Relaxed surfaces of Hf9Mg6N16 (P2)

Miller indices refer to the conventional cell with roughly a = 6.3 Å, b = 12.6 Å, c = 5.5 Å, beta = 124.5°. A slab's termination, or an adsorbate's site, needn't be the most stable one. Unless it was free, the lattice is the bulk crystal's, which may come from another functional.

A (24-1) slab (45 Hf, 30 Mg and 80 N atoms), relaxed in r2SCAN with the first 31 atoms held:
155
Lattice="9.1165 0 0 0.0158 17.7396 0 0 0 24.0801" pbc="T T F"
N 4.529 2.225 11.935
Mg 9.105 0.008 12.005
N 0.01 2.155 12.005
N 2.431 4.449 11.981
N 6.67 4.418 12.011
Mg 6.831 6.682 12.027
N 0.107 6.8 12.045
Hf 4.554 8.832 11.96
N 2.374 8.902 12.022
N 6.734 8.894 12.03
N 0.099 11.132 12.048
Hf 2.277 11.107 12.018
N 4.456 11.138 12.042
Mg 6.835 11.116 12.026
N 2.358 13.347 12.035
Hf 4.558 13.323 12.016
N 6.759 13.342 12.04
Mg 9.117 13.327 12.019
N 0.097 15.545 12.02
Hf 2.281 15.499 11.974
N 4.465 15.544 12.02
Mg 6.839 15.55 12.025
N 2.36 0.053 12.074
Hf 4.546 0.064 12.062
N 6.733 0.077 12.05
Hf 2.269 2.289 12.069
Hf 6.828 2.279 12.059
Hf 4.55 4.54 12.102
Hf 2.273 6.732 12.077
N 4.439 6.7 12.145
Mg 9.113 8.934 12.062
N 4.405 6.677 7.318
N 4.455 2.238 7.538
N 2.359 0.037 7.623
Mg 9.099 0.027 7.619
N 0.106 2.225 7.623
Mg 6.814 2.249 7.601
Mg 0.004 4.405 7.608
N 0.005 6.534 7.573
Hf 7.039 6.738 7.589
Hf 2.17 6.831 7.64
N 4.456 11.114 7.556
Mg 6.986 11.069 7.585
N 2.394 13.363 7.614
Mg 9.114 13.375 7.621
Mg 6.813 15.532 7.597
N 4.48 15.568 7.572
Hf 4.567 0.022 7.697
N 6.721 0.037 7.665
Hf 2.251 2.192 7.665
N 2.347 4.439 7.699
N 6.708 4.529 7.674
Hf 4.543 4.583 7.717
N 6.646 8.795 7.7
N 2.419 8.89 7.688
Hf 2.184 11.066 7.685
N 0.126 11.291 7.688
Hf 4.581 13.257 7.697
N 6.728 13.354 7.666
Hf 2.288 15.514 7.703
N 0.139 15.563 7.654
Hf 4.547 8.871 7.769
N 7.013 6.672 9.69
Mg 2.244 0.026 9.819
N 4.616 0.021 9.784
N 9.012 0.016 9.832
N 2.197 2.273 9.805
Mg 4.564 2.251 9.781
Hf 9.078 2.278 9.83
N 4.549 4.417 9.771
N 9.088 4.436 9.76
Hf 2.228 4.524 9.82
Hf 6.867 4.514 9.817
N 2.107 6.658 9.759
Mg 2.255 8.899 9.824
Hf 6.855 8.938 9.813
N 4.631 9.008 9.834
N 2.202 11.117 9.797
Mg 4.566 11.124 9.817
N 6.936 11.118 9.828
Hf 9.096 11.051 9.756
Mg 2.238 13.306 9.801
N 4.627 13.32 9.801
Hf 6.892 13.303 9.775
Mg 4.6 15.543 9.811
Hf 9.081 15.532 9.777
N 2.226 15.553 9.819
Hf 6.883 17.72 9.75
N 6.921 2.27 9.869
Hf 9.11 6.774 9.921
N 9.02 13.366 9.865
N 6.921 15.567 9.855
N 9.004 8.914 9.955
N 9.104 17.723 14.137
N 7.001 2.237 14.187
Mg 2.279 4.476 14.236
Hf 9.078 6.626 14.204
N 6.922 6.685 14.207
Mg 2.273 8.904 14.245
Hf 6.857 8.881 14.248
N 9.007 8.926 14.229
Mg 4.56 11.093 14.229
N 6.912 11.129 14.222
Hf 9.098 11.079 14.236
Hf 6.878 13.249 14.217
Mg 2.248 13.314 14.242
N 9.016 13.322 14.189
Hf 9.104 15.542 14.233
N 4.563 17.689 14.249
Hf 2.169 0.072 14.296
Hf 6.909 0.105 14.312
N 2.119 2.224 14.268
Hf 9.09 2.406 14.314
Hf 6.836 4.522 14.305
N 8.981 4.511 14.307
N 4.623 4.555 14.274
N 2.19 6.687 14.257
Mg 4.57 6.709 14.283
N 4.621 8.915 14.295
N 2.216 11.113 14.268
N 4.616 13.35 14.266
Mg 4.57 15.548 14.261
N 2.187 15.575 14.32
N 6.928 15.571 14.365
Hf 4.541 0.179 16.334
Hf 4.57 4.386 16.334
Hf 4.548 13.323 16.349
N 2.434 17.735 16.343
Hf 2.172 2.343 16.444
N 0.105 2.451 16.421
N 2.369 4.486 16.421
N 6.702 4.467 16.406
N 0.11 6.717 16.424
Hf 2.241 6.685 16.357
Hf 4.592 8.876 16.37
N 6.731 8.908 16.401
Mg 9.073 8.886 16.432
N 0.113 11.122 16.41
Hf 2.251 11.071 16.361
Mg 6.846 11.091 16.446
Mg 0.02 13.254 16.412
N 6.728 13.391 16.403
N 9.125 15.375 16.403
Hf 2.199 15.532 16.426
N 6.658 17.708 16.368
Mg 6.998 2.258 16.52
Mg 9.058 4.56 16.475
N 4.454 6.705 16.512
Mg 6.838 6.699 16.472
N 2.366 8.918 16.453
N 4.469 11.141 16.499
N 2.363 13.357 16.452
N 4.526 15.528 16.55
Hf 6.941 15.575 16.459
N 4.376 2.252 16.746

A (001) slab (27 Hf, 18 Mg and 48 N atoms), relaxed in r2SCAN with the first 31 atoms held:
93
Lattice="6.2721 0 0 0 12.5433 0 0 0 26.6679" pbc="T T F"
N 6.259 -0.001 12.058
N 3.139 3.178 12.119
N 0.005 6.33 12.139
N 3.161 9.501 12.125
Mg 1.577 1.611 12.218
Hf 4.713 1.682 12.218
Hf 1.577 4.734 12.218
Mg 4.713 4.745 12.218
Hf 4.713 7.808 12.218
Mg 1.577 7.88 12.218
Hf 1.577 11.078 12.218
Hf 4.713 11.065 12.218
N 0.014 3.178 12.317
N 3.148 6.33 12.296
N 6.264 9.501 12.31
N 3.166 -0.001 12.377
N 4.644 1.707 14.384
N 1.584 4.772 14.396
N 4.715 7.873 14.401
Hf 3.148 0.15 14.497
Hf 0.012 3.084 14.497
Mg 3.148 3.228 14.497
Mg 0.012 6.304 14.497
Hf 3.148 6.299 14.497
Mg 3.148 9.42 14.497
Hf 0.012 9.5 14.497
N 1.629 10.938 14.477
N 4.666 10.938 14.516
N 1.651 1.707 14.61
N 4.711 4.772 14.597
N 1.58 7.873 14.592
N 3.087 12.51 7.366
N 6.268 3.192 7.512
N 0.036 9.513 7.529
N 3.14 6.336 7.555
Mg 4.669 1.611 7.709
Hf 1.563 1.704 7.689
N 3.138 3.17 7.747
Hf 4.713 4.739 7.7
Mg 1.576 4.751 7.709
Hf 1.589 7.802 7.71
Mg 4.721 7.882 7.717
N 0.003 0.02 7.762
N 0.009 6.337 7.753
N 3.12 9.494 7.775
Hf 1.575 11.046 7.808
Hf 4.674 11.06 7.772
N 1.506 1.703 9.731
N 4.712 4.763 9.759
N 1.579 7.863 9.782
N 4.751 10.957 9.849
Hf 6.24 0.174 9.934
Hf 3.142 3.094 9.942
Mg 0.009 3.229 9.907
Hf 0.018 6.294 9.945
Mg 3.146 6.294 9.922
Mg 0.003 9.417 9.926
N 1.521 10.943 9.903
N 4.781 1.709 10.018
N 1.571 4.77 10.019
N 4.709 7.88 10.015
Hf 3.163 9.449 9.963
N 3.122 0.009 16.599
N 0.009 3.188 16.644
N 0.036 9.493 16.64
N 3.151 6.327 16.659
Hf 1.558 1.658 16.825
Hf 4.722 4.732 16.809
Hf 1.597 7.823 16.808
Hf 4.717 11.093 16.825
Mg 4.712 1.615 16.88
N 3.158 3.165 16.948
Mg 1.588 4.741 16.873
N 0.019 6.324 16.903
Mg 4.721 7.885 16.854
N 3.148 9.491 16.919
Hf 1.576 11.063 16.917
N 0.013 0.052 17.041
N 1.512 1.711 18.927
N 4.725 4.782 18.925
N 1.584 7.856 18.919
N 4.789 10.935 18.905
Hf 3.152 3.07 19.046
Hf 0.024 6.306 19.023
Mg 0.006 9.397 19.026
Hf 3.21 9.515 19.04
N 1.53 10.872 18.953
Hf 6.189 0.167 19.11
N 4.824 1.736 19.14
Mg 0.035 3.257 19.061
Mg 3.154 6.304 19.053
N 4.715 7.875 19.126
N 1.586 4.78 19.15
